Relaxed surfaces of Zr5NiCo4 (Cmcm)

Miller indices refer to the conventional cell with roughly a = 16.2 Å, b = 9.8 Å, c = 4.2 Å. A slab's termination, or an adsorbate's site, needn't be the most stable one. Unless it was free, the lattice is the bulk crystal's, which may come from another functional.

A (010) slab (32 Co, 8 Ni and 40 Zr atoms), relaxed in r2SCAN:
80
Lattice="4.2248 0 0 0 16.0862 0 0 0 32.1891" pbc="T T F"
Zr 1.056 0 7.621
Zr 1.056 3.21 7.616
Zr 1.056 6.392 7.6
Zr 1.056 9.694 7.6
Zr 1.056 12.876 7.616
Co 3.169 4.829 8.042
Co 3.169 11.258 8.042
Co 3.169 1.597 8.059
Ni 3.169 8.043 8.066
Co 3.169 14.489 8.059
Ni 1.056 8.043 9.592
Co 1.056 1.583 9.697
Co 1.056 4.845 9.675
Co 1.056 11.241 9.675
Co 1.056 14.503 9.697
Zr 3.169 0 10.17
Zr 3.169 3.211 10.178
Zr 3.169 6.405 10.2
Zr 3.169 9.681 10.2
Zr 3.169 12.875 10.178
Zr 1.056 1.636 12.325
Zr 1.056 14.45 12.325
Zr 1.056 4.839 12.351
Zr 1.056 8.043 12.355
Zr 1.056 11.247 12.351
Co 3.169 3.212 12.848
Co 3.169 6.468 12.827
Co 3.169 9.618 12.827
Co 3.169 12.874 12.848
Ni 3.169 0 12.918
Ni 1.056 0 14.45
Co 1.056 3.212 14.516
Co 1.056 6.468 14.524
Co 1.056 9.618 14.524
Co 1.056 12.874 14.516
Zr 3.169 1.636 15.044
Zr 3.169 4.838 15.012
Zr 3.169 8.043 14.995
Zr 3.169 11.248 15.012
Zr 3.169 14.45 15.044
Zr 1.056 6.407 17.146
Zr 1.056 9.679 17.146
Zr 1.056 0 17.194
Zr 1.056 3.205 17.177
Zr 1.056 12.881 17.177
Co 3.169 1.575 17.665
Co 3.169 4.831 17.674
Ni 3.169 8.043 17.739
Co 3.169 11.256 17.674
Co 3.169 14.511 17.665
Co 1.056 4.831 19.341
Ni 1.056 8.043 19.271
Co 1.056 11.255 19.341
Co 1.056 1.575 19.362
Co 1.056 14.511 19.362
Zr 3.169 0 19.834
Zr 3.169 3.204 19.839
Zr 3.169 12.883 19.839
Zr 3.169 6.407 19.864
Zr 3.169 9.679 19.864
Zr 1.056 1.639 21.989
Zr 1.056 4.832 22.011
Zr 1.056 8.043 22.02
Zr 1.056 11.254 22.011
Zr 1.056 14.447 21.989
Co 3.169 3.198 22.514
Co 3.169 6.46 22.493
Co 3.169 9.626 22.493
Co 3.169 12.888 22.514
Ni 3.169 0 22.597
Ni 1.056 0 24.123
Co 1.056 3.215 24.147
Co 1.056 6.446 24.13
Co 1.056 9.64 24.13
Co 1.056 12.871 24.147
Zr 3.169 1.651 24.589
Zr 3.169 4.833 24.574
Zr 3.169 8.043 24.568
Zr 3.169 11.253 24.574
Zr 3.169 14.435 24.589
